Relaxed surfaces of Ba2Cu4AlSi (P-3m1)

Miller indices refer to the conventional cell with roughly a = 4.1 Å, c = 10.9 Å. A slab's termination, or an adsorbate's site, needn't be the most stable one. Unless it was free, the lattice is the bulk crystal's, which may come from another functional.

A (11-24) slab (7 Al, 14 Ba, 28 Cu and 7 Si atoms), relaxed in r2SCAN:
56
Lattice="7.327 0 0 0 14.1864 0 0 0 26.3686" pbc="T T F"
Ba 1.102 5.639 7.889
Ba 6.155 13.109 7.865
Cu 2.448 8.963 7.969
Cu 4.906 1.826 8.191
Al 0.017 9.367 8.155
Cu 4.894 9.45 8.344
Cu 2.371 2.133 8.41
Si 7.272 2.256 8.463
Cu 6.143 7.619 9.542
Ba 2.468 11.584 9.629
Cu 1.16 0.489 9.71
Ba 4.859 4.408 9.702
Al 3.678 7.888 9.763
Si 3.654 0.771 9.88
Cu 1.214 8.109 9.94
Cu 6.113 1.046 10.203
Cu 2.445 6.333 11.238
Cu 4.878 13.449 11.343
Al 7.324 6.559 11.443
Ba 6.089 10.249 11.366
Ba 1.248 3.086 11.497
Si 7.325 13.652 11.524
Cu 4.895 6.858 11.641
Cu 2.441 13.944 11.719
Cu 6.098 5.084 12.998
Cu 1.223 12.213 12.996
Ba 2.423 8.909 13.115
Al 3.663 5.356 13.184
Si 3.663 12.45 13.184
Ba 4.904 1.804 13.253
Cu 1.229 5.629 13.37
Cu 6.104 12.687 13.372
Cu 4.886 10.955 14.65
Cu 2.432 3.855 14.728
Si 0.002 11.247 14.844
Al 0.003 4.154 14.926
Ba 6.079 7.627 14.872
Ba 1.238 0.464 15.003
Cu 2.449 11.45 15.026
Cu 4.882 4.38 15.131
Cu 1.214 9.667 16.165
Cu 6.113 2.604 16.429
Si 3.673 9.942 16.488
Al 3.649 2.825 16.606
Ba 2.468 6.305 16.667
Cu 6.167 10.224 16.659
Ba 4.859 13.315 16.74
Cu 1.184 3.094 16.826
Si 0.055 8.457 17.906
Cu 2.433 1.262 18.024
Cu 4.956 8.58 17.959
Al 7.31 1.345 18.213
Cu 2.421 8.887 18.178
Cu 4.879 1.75 18.4
Ba 6.225 5.074 18.479
Ba 1.172 11.79 18.504

A (0001) slab (2 Al, 4 Ba, 8 Cu and 2 Si atoms), relaxed in r2SCAN with the first 2 atoms held:
16
Lattice="4.2302 0 0 0 7.327 0 0 0 27.1874" pbc="T T F"
Ba 0 2.442 13.636
Ba 2.115 6.106 13.636
Ba 2.115 1.005 8.209
Cu 0 2.376 10.396
Cu 2.115 6.075 10.538
Al 2.115 3.63 10.691
Cu 0 4.832 10.734
Al 0 7.278 10.836
Cu 2.115 1.203 11.186
Cu 0 4.877 16.019
Si 2.115 3.631 16.366
Si 0 7.301 16.361
Cu 2.115 1.174 16.491
Cu 0 2.419 16.712
Cu 2.115 6.06 16.805
Ba 0 4.844 18.973

A (11-20) slab (5 Al, 10 Ba, 20 Cu and 5 Si atoms), relaxed in r2SCAN:
40
Lattice="7.327 0 0 0 11.3874 0 0 0 24.2605" pbc="T T F"
Ba 6.042 2.961 7.353
Ba 1.285 8.427 7.353
Al 3.663 0 7.861
Cu 1.217 0.182 7.946
Cu 6.11 11.205 7.946
Si 3.663 5.694 8.048
Cu 1.251 5.452 8.083
Cu 6.076 5.935 8.083
Ba 2.43 2.872 9.789
Ba 4.897 8.515 9.789
Al 0 0 10.032
Cu 4.868 0.413 10.015
Cu 2.458 10.974 10.015
Cu 4.86 5.317 10.11
Si 0 5.694 10.071
Cu 2.467 6.07 10.11
Al 3.663 0 12.13
Cu 1.239 0.331 12.13
Ba 6.117 2.848 12.13
Cu 1.224 5.38 12.13
Si 3.663 5.694 12.13
Cu 6.103 6.007 12.13
Ba 1.21 8.54 12.13
Cu 6.088 11.056 12.13
Al 0 0 14.229
Cu 4.868 0.413 14.246
Cu 4.86 5.317 14.15
Si 0 5.694 14.189
Cu 2.467 6.07 14.15
Cu 2.458 10.974 14.246
Ba 2.43 2.872 14.471
Ba 4.897 8.515 14.471
Cu 1.251 5.452 16.177
Si 3.663 5.694 16.212
Cu 6.076 5.935 16.177
Cu 1.217 0.182 16.314
Cu 6.11 11.205 16.314
Al 3.663 0 16.399
Ba 6.042 2.961 16.907
Ba 1.285 8.427 16.907

A (10-13) slab (8 Al, 16 Ba, 32 Cu and 8 Si atoms), relaxed in r2SCAN:
64
Lattice="8.4605 0 0 2.1151 15.826 0 0 0 26.3441" pbc="T T F"
Si 8.464 4.42 8.604
Ba 2.035 7.009 8.784
Ba 6.425 6.995 8.801
Cu 4.229 11.962 8.878
Cu 8.462 11.957 8.872
Ba 2.118 14.714 9.135
Al 2.118 10.851 9.232
Al 6.344 10.861 9.243
Ba 6.345 14.711 9.152
Cu 2.04 3.427 9.252
Cu 6.427 3.429 9.256
Cu 8.463 2.175 9.615
Cu 4.234 2.273 9.628
Cu 4.231 9.635 9.79
Cu 8.462 9.644 9.806
Si 2.149 1.447 10.559
Si 6.315 1.446 10.558
Cu 2.115 9.201 11.087
Cu 6.346 9.189 11.071
Cu 8.462 0.824 11.629
Cu 4.232 0.821 11.672
Ba 4.22 4.409 11.721
Al 4.228 8.06 11.693
Al 8.465 8.121 11.761
Ba 8.474 4.367 11.856
Ba 4.213 12.068 11.965
Ba 8.47 12.088 11.978
Cu 4.24 15.42 12.064
Cu 8.451 15.415 12.059
Cu 2.116 7.108 12.512
Cu 6.345 7.079 12.489
Si 6.344 14.814 13.187
Si 2.116 14.855 13.157
Cu 4.229 6.735 13.832
Cu 8.461 6.764 13.855
Cu 4.22 14.25 14.28
Cu 8.469 14.254 14.285
Ba 2.132 1.775 14.379
Ba 6.335 1.755 14.366
Ba 6.331 9.476 14.488
Al 6.341 5.722 14.583
Ba 2.125 9.434 14.623
Al 2.118 5.783 14.651
Cu 2.114 13.022 14.672
Cu 6.344 13.019 14.715
Cu 4.23 4.642 15.257
Cu 8.46 4.654 15.273
Si 4.196 12.397 15.785
Si 8.49 12.398 15.786
Cu 6.344 4.199 16.538
Cu 2.115 4.208 16.554
Cu 2.112 11.57 16.716
Cu 6.343 11.668 16.729
Al 4.228 2.992 17.112
Al 8.462 2.982 17.101
Cu 4.305 10.416 17.092
Cu 8.378 10.415 17.088
Ba 2.116 14.958 17.192
Ba 6.343 14.955 17.21
Cu 2.116 1.881 17.466
Cu 6.344 1.886 17.472
Ba 8.381 6.848 17.543
Ba 4.31 6.835 17.56
Si 6.342 9.423 17.74

A (0001) slab (1 Al, 2 Ba, 4 Cu and 1 Si atoms), relaxed in r2SCAN with the first 4 atoms held:
8
Lattice="4.2302 0 0 -2.1151 3.6635 0 0 0 24.6396" pbc="T T F"
Ba 0 2.442 11.088
Cu 2.115 1.221 13.61
Si 0 0 13.914
Cu 0 2.442 14.217
Cu 0 2.442 8.071
Al 0 0 8.22
Cu 2.115 1.221 8.425
Ba 2.115 1.221 16.652

A (11-25) slab (7 Al, 14 Ba, 28 Cu and 7 Si atoms), relaxed in r2SCAN with the first 21 atoms held:
56
Lattice="7.327 0 0 3.6635 15.5408 0 0 0 26.4649" pbc="T T F"
Si 3.663 2.733 11.373
Cu 6.106 2.955 11.579
Ba 4.885 6.243 11.746
Cu 6.106 9.549 11.93
Al 3.663 9.783 12.148
Cu 8.548 10.018 12.366
Ba 9.769 13.324 12.55
Cu 4.885 1.071 12.716
Si 7.327 1.293 12.923
Cu 2.442 1.516 13.129
Ba 1.221 4.803 13.296
Cu 2.442 8.11 13.48
Al 7.327 8.344 13.698
Cu 4.885 8.579 13.915
Ba 6.106 11.885 14.099
Cu 4.885 15.172 14.266
Si 7.327 15.395 14.472
Cu 6.106 0.076 14.679
Ba 4.885 3.364 14.846
Cu 6.106 6.67 15.03
Al 3.663 6.905 15.247
Ba 2.474 2.832 7.744
Cu 8.529 5.493 8.369
Ba 4.786 9.217 8.451
Cu 6.021 5.724 8.594
Si 3.598 5.85 8.665
Cu 6.134 12.528 8.915
Al 3.7 12.836 9.144
Cu 8.567 12.919 9.325
Ba 6.077 0.705 9.397
Cu 4.829 3.885 9.64
Si 7.295 4.096 9.818
Ba 8.515 7.846 10.152
Cu 2.431 4.45 10.274
Cu 9.798 10.988 10.337
Al 7.332 11.217 10.573
Cu 4.889 11.403 10.764
Ba 6.108 14.836 10.96
Cu 1.217 2.463 11.144
Cu 8.539 7.131 15.477
Cu 8.548 13.704 15.619
Ba 2.478 10.312 15.725
Si 3.674 13.942 15.964
Cu 6.166 14.216 16.184
Ba 1.2 1.758 16.496
Cu 2.457 5.368 16.728
Al 7.331 5.373 16.724
Cu 4.876 5.629 16.987
Si 7.386 12.312 17.208
Cu 4.96 12.423 17.271
Ba 6.207 8.88 17.395
Cu 9.753 12.705 17.528
Cu 6.097 3.658 17.961
Ba 4.862 0.067 18.132
Al 3.654 3.77 18.17
Cu 1.204 4.073 18.411

A (11-25) slab (7 Al, 14 Ba, 28 Cu and 7 Si atoms), relaxed in r2SCAN with the first 21 atoms held:
56
Lattice="7.327 0 0 3.6635 15.5408 0 0 0 26.4823" pbc="T T F"
Si 7.327 15.395 11.206
Cu 6.106 0.076 11.413
Ba 4.885 3.364 11.579
Cu 6.106 6.67 11.763
Al 3.663 6.905 11.981
Cu 8.548 7.139 12.199
Ba 9.769 10.446 12.383
Cu 8.548 13.733 12.55
Si 3.663 13.955 12.756
Cu 6.106 14.178 12.963
Ba 1.221 1.925 13.129
Cu 2.442 5.231 13.313
Al 7.327 5.465 13.531
Cu 4.885 5.7 13.749
Ba 6.106 9.006 13.933
Cu 4.885 12.294 14.099
Si 7.327 12.516 14.306
Cu 9.769 12.739 14.512
Ba 4.885 0.485 14.679
Cu 6.106 3.792 14.863
Al 3.663 4.026 15.081
Cu 1.239 2.501 8.131
Ba 4.706 6.311 8.294
Cu 6.014 2.835 8.433
Si 3.587 2.992 8.547
Cu 6.114 9.63 8.763
Al 3.677 10.007 9.008
Ba 9.754 13.631 8.983
Cu 8.551 10.07 9.199
Cu 4.825 1.055 9.515
Si 7.314 1.391 9.81
Cu 2.436 1.336 9.854
Ba 1.16 4.881 9.962
Cu 2.469 8.125 10.185
Al 7.333 8.341 10.42
Cu 4.879 8.543 10.609
Ba 6.132 12.032 10.714
Cu 4.862 15.144 11.021
Cu 1.221 4.283 15.366
Ba 2.469 7.494 15.504
Cu 8.547 10.844 15.476
Si 3.663 11.057 15.791
Cu 6.155 11.342 16.022
Cu 2.439 2.254 16.294
Ba 4.818 14.399 16.329
Al 7.303 2.631 16.696
Cu 4.841 2.786 16.87
Ba 6.179 6.165 17.059
Si 7.382 9.469 17.056
Cu 4.945 9.576 17.144
Cu 2.422 9.835 17.393
Cu 6.091 0.864 17.87
Al 3.648 0.766 17.961
Ba 8.502 12.756 17.967
Cu 1.212 1.187 18.223
Ba 2.573 3.897 18.817

A (01-13) slab (8 Al, 16 Ba, 32 Cu and 8 Si atoms), relaxed in r2SCAN:
64
Lattice="4.2302 0 0 0 31.6521 0 0 0 26.3441" pbc="T T F"
Al 0 31.338 8.253
Ba 2.115 28.444 8.777
Cu 2.115 8.266 8.94
Cu 2.115 0.616 9.021
Ba 0 12.727 9.02
Cu 0 24.036 8.99
Ba 0 5.529 9.132
Cu 0 16.329 9.184
Ba 2.115 21.313 9.212
Cu 0 1.882 9.428
Cu 2.115 17.574 9.415
Si 0 9.099 9.475
Si 2.115 24.861 9.543
Cu 2.115 10.426 9.943
Cu 0 26.184 10.009
Al 2.115 2.707 10.352
Al 0 18.445 10.395
Cu 0 10.633 11.297
Cu 2.115 26.462 11.304
Cu 0 3.356 11.465
Cu 2.115 19.057 11.49
Ba 2.115 15.475 11.639
Ba 0 31.238 11.57
Si 2.115 11.844 11.818
Si 0 27.584 11.901
Cu 2.115 4.592 12
Cu 0 20.32 12.001
Ba 2.115 7.964 12.093
Ba 0 23.756 12.182
Cu 0 12.785 12.538
Cu 2.115 28.6 12.538
Al 0 5.12 13.18
Al 2.115 20.882 13.164
Cu 2.115 13.218 13.806
Cu 0 29.054 13.806
Ba 2.115 2.246 14.162
Cu 2.115 5.683 14.343
Ba 0 18.039 14.251
Cu 0 21.411 14.344
Si 2.115 30.071 14.443
Si 0 14.158 14.526
Ba 0 10.527 14.705
Ba 2.115 26.417 14.774
Cu 0 6.945 14.854
Cu 2.115 22.646 14.879
Cu 2.115 15.37 15.047
Cu 0 31.192 15.04
Al 2.115 7.557 15.949
Al 0 23.296 15.993
Cu 2.115 31.47 16.335
Cu 0 15.576 16.401
Si 0 1.142 16.801
Cu 0 8.429 16.929
Si 2.115 16.904 16.869
Cu 2.115 24.121 16.916
Ba 0 4.69 17.132
Cu 2.115 9.674 17.16
Ba 2.115 20.473 17.212
Ba 2.115 13.275 17.324
Cu 0 25.387 17.323
Cu 2.115 1.966 17.354
Cu 0 17.736 17.404
Ba 0 29.211 17.567
Al 2.115 26.317 18.091

A (01-12) slab (4 Al, 8 Ba, 16 Cu and 4 Si atoms), relaxed in r2SCAN:
32
Lattice="4.2302 0 0 0 13.541 0 0 0 27.4428" pbc="T T F"
Cu 0 1.725 7.926
Ba 0 5.1 8.494
Cu 2.115 7.885 8.671
Al 2.115 1.844 9.054
Ba 0 12.227 9.201
Si 0 8.607 9.341
Cu 2.115 9.821 10.063
Cu 0 2.378 10.268
Cu 2.115 3.572 10.907
Cu 0 9.821 11.392
Ba 2.115 7.054 11.768
Al 0 4.012 12.131
Si 2.115 10.76 12.228
Ba 2.115 0.824 12.531
Cu 0 11.621 13.058
Cu 2.115 4.344 13.34
Cu 0 5.568 14.103
Cu 2.115 11.832 14.385
Ba 0 9.088 14.912
Si 0 12.693 15.215
Al 2.115 5.899 15.312
Ba 0 2.857 15.675
Cu 2.115 0.09 16.051
Cu 0 6.339 16.536
Cu 2.115 7.534 17.175
Cu 0 0.091 17.379
Si 2.115 1.305 18.102
Ba 2.115 11.225 18.242
Al 0 8.068 18.389
Cu 0 2.026 18.772
Ba 2.115 4.811 18.949
Cu 2.115 8.187 19.517

A (11-26) slab (8 Al, 16 Ba, 32 Cu and 8 Si atoms), relaxed in r2SCAN:
64
Lattice="7.327 0 0 0 17.0507 0 0 0 27.1321" pbc="T T F"
Ba 1.063 4.94 7.674
Cu 2.455 7.614 8.553
Cu 1.268 15.796 8.667
Al 0.021 8.004 8.836
Cu 4.89 7.901 8.918
Ba 6.091 11.516 9.042
Cu 6.046 16.07 8.97
Si 3.635 16.225 9.135
Ba 4.778 2.374 9.195
Cu 6.147 5.878 9.704
Al 3.686 5.979 9.874
Cu 4.841 14.29 10.026
Cu 1.218 6.312 10.313
Cu 2.464 14.516 10.314
Si 0.009 14.609 10.297
Ba 2.462 9.82 10.625
Ba 1.196 0.911 10.727
Cu 2.433 4.173 11.03
Al 7.322 4.314 11.218
Cu 1.194 12.77 11.351
Cu 4.891 4.568 11.487
Si 3.669 13.022 11.694
Cu 6.108 13.12 11.762
Ba 6.042 8.056 12.011
Ba 4.902 16.421 12.314
Cu 6.106 2.62 12.571
Cu 4.874 11.194 12.663
Al 3.657 2.868 12.793
Si 0.005 11.444 12.932
Cu 1.218 3.052 13.002
Cu 2.443 11.614 13.186
Ba 2.402 6.354 13.423
Ba 1.261 14.887 13.709
Cu 1.221 9.628 13.946
Cu 2.446 1.139 14.13
Si 3.658 9.797 14.2
Al 0.006 1.323 14.339
Cu 6.116 10.047 14.469
Cu 4.884 1.571 14.561
Ba 6.089 4.82 14.818
Ba 4.948 13.185 15.121
Cu 4.882 8.121 15.37
Si 7.321 8.219 15.438
Cu 6.1 16.673 15.645
Cu 2.469 8.472 15.781
Al 3.669 16.927 15.914
Cu 1.231 0.017 16.102
Ba 2.467 3.28 16.405
Ba 1.201 11.421 16.507
Si 3.655 6.632 16.835
Cu 1.199 6.726 16.818
Cu 2.446 14.93 16.819
Cu 6.15 6.951 17.106
Al 7.305 15.262 17.258
Cu 4.844 15.363 17.428
Ba 6.213 1.816 17.937
Si 0.028 5.016 17.997
Ba 4.899 9.725 18.09
Cu 4.944 5.172 18.162
Cu 6.101 13.34 18.214
Al 3.643 13.237 18.296
Cu 2.396 5.445 18.465
Cu 1.209 13.628 18.579
Ba 2.601 16.301 19.458

A (11-22) slab (6 Al, 12 Ba, 24 Cu and 6 Si atoms), relaxed in r2SCAN:
48
Lattice="7.327 0 0 0 12.1478 0 0 0 27.711" pbc="T T F"
Ba 1.107 7.173 7.825
Cu 6.12 9.659 8.838
Al 3.678 9.863 8.777
Ba 6.265 0.755 9.049
Cu 4.92 3.699 9.04
Cu 1.23 10.081 8.963
Cu 2.381 4.026 9.174
Si 7.294 4.195 9.202
Ba 4.88 6.572 9.901
Cu 2.476 8.862 10.747
Cu 1.166 2.842 10.898
Al 0.014 9.207 10.873
Si 3.674 3.216 10.98
Cu 4.87 9.563 10.978
Cu 6.12 3.381 11.15
Ba 2.514 12.002 11.462
Ba 1.233 5.79 11.962
Cu 4.877 2.104 12.765
Cu 6.098 8.197 12.755
Al 3.669 8.486 12.884
Si 0.006 2.427 12.956
Cu 2.443 2.666 12.997
Cu 1.233 8.786 12.966
Ba 6.133 11.211 13.654
Ba 4.857 4.983 14.057
Cu 1.221 1.38 14.714
Cu 2.43 7.408 14.746
Si 3.657 1.618 14.755
Al 7.322 7.708 14.827
Cu 6.113 1.941 14.946
Cu 4.892 7.997 14.956
Ba 2.431 10.404 15.749
Ba 1.15 4.192 16.249
Cu 4.87 0.665 16.561
Si 7.317 0.829 16.731
Cu 6.121 6.631 16.733
Cu 2.498 1.203 16.813
Al 3.649 6.986 16.838
Cu 1.187 7.331 16.964
Ba 6.11 9.621 17.81
Cu 1.283 0.02 18.538
Si 3.696 11.998 18.509
Cu 6.07 0.347 18.671
Ba 4.725 3.291 18.662
Cu 2.433 6.113 18.748
Al 7.313 6.331 18.934
Cu 4.871 6.535 18.873
Ba 2.557 9.021 19.886

A (11-22) slab (9 Al, 18 Ba, 36 Cu and 9 Si atoms), relaxed in r2SCAN:
72
Lattice="7.327 0 0 0 12.1478 0 0 0 33.6592" pbc="T T F"
Ba 1.129 7.116 7.804
Cu 6.139 9.61 8.789
Al 3.695 9.833 8.754
Cu 1.247 10.055 8.925
Ba 6.273 0.711 9.013
Cu 4.899 3.651 9.074
Cu 2.381 3.978 9.189
Si 7.282 4.138 9.22
Ba 4.894 6.557 9.845
Cu 2.488 8.813 10.699
Al 0.029 9.187 10.833
Cu 1.163 2.803 10.924
Cu 4.892 9.573 10.945
Si 3.667 3.198 11.029
Cu 6.116 3.311 11.164
Ba 2.526 11.971 11.459
Ba 1.266 5.809 11.902
Cu 6.115 8.204 12.729
Cu 4.878 2.077 12.841
Al 3.686 8.514 12.844
Cu 1.248 8.81 12.937
Si 0.01 2.418 12.988
Cu 2.448 2.608 13.037
Ba 6.152 11.224 13.619
Ba 4.912 5.064 13.885
Cu 2.45 7.451 14.724
Cu 1.222 1.345 14.77
Al 0.01 7.76 14.822
Si 3.671 1.646 14.875
Cu 4.896 8.05 14.948
Cu 6.114 1.913 15.007
Ba 2.458 10.444 15.715
Ba 1.232 4.287 15.924
Cu 4.883 0.64 16.724
Cu 6.114 6.706 16.725
Si 0 0.918 16.83
Al 3.663 6.992 16.83
Cu 2.444 1.196 16.935
Cu 1.213 7.277 16.934
Ba 6.095 9.696 17.735
Ba 4.869 3.54 17.944
Cu 2.431 5.934 18.711
Cu 1.213 12.071 18.652
Si 3.656 0.19 18.784
Al 7.317 6.223 18.837
Cu 6.105 0.491 18.889
Cu 4.877 6.533 18.935
Ba 2.415 8.92 19.775
Ba 1.175 2.76 20.041
Cu 4.879 11.376 20.623
Cu 6.079 5.174 20.722
Si 7.317 11.566 20.671
Al 3.641 5.47 20.815
Cu 2.449 11.907 20.818
Cu 1.212 5.779 20.93
Ba 6.061 8.174 21.757
Ba 4.801 2.013 22.2
Cu 1.211 10.673 22.495
Si 3.66 10.786 22.63
Cu 2.435 4.41 22.714
Cu 6.164 11.181 22.735
Al 7.298 4.797 22.826
Cu 4.839 5.17 22.96
Ba 2.433 7.427 23.815
Si 0.045 9.845 24.439
Cu 4.946 10.006 24.47
Ba 1.054 1.126 24.646
Cu 2.428 10.333 24.585
Cu 6.08 3.928 24.735
Al 3.632 4.151 24.905
Cu 1.188 4.374 24.87
Ba 6.198 6.868 25.855

A (10-12) slab (4 Al, 8 Ba, 16 Cu and 4 Si atoms), relaxed in r2SCAN with the first 13 atoms held:
32
Lattice="4.2302 0 0 0 13.541 0 0 0 27.786" pbc="T T F"
Si 2.115 2.806 11.835
Al 0 9.576 11.835
Ba 0 5.843 12.337
Cu 2.115 8.646 12.688
Cu 0 2.4 13.026
Cu 2.115 1.229 13.724
Cu 0 8.524 14.062
Ba 2.115 11.327 14.413
Si 0 0.824 14.915
Al 2.115 7.594 14.915
Ba 2.115 3.861 15.418
Cu 0 6.664 15.769
Cu 2.115 0.418 16.107
Ba 2.115 2.147 8.122
Cu 0 12.769 8.253
Al 2.115 11.723 8.788
Ba 2.115 7.66 8.883
Si 0 4.99 9.027
Cu 0 10.622 9.558
Cu 2.115 4.472 10.071
Cu 0 3.231 10.671
Cu 2.115 10.361 10.863
Ba 0 13.371 11.274
Cu 0 12.776 16.695
Cu 2.115 6.507 17.15
Si 2.115 12.302 17.788
Al 0 5.393 17.914
Ba 0 9.121 17.938
Cu 2.115 4.397 18.483
Ba 0 1.695 18.719
Cu 0 11.974 18.995
Cu 2.115 11.329 19.844
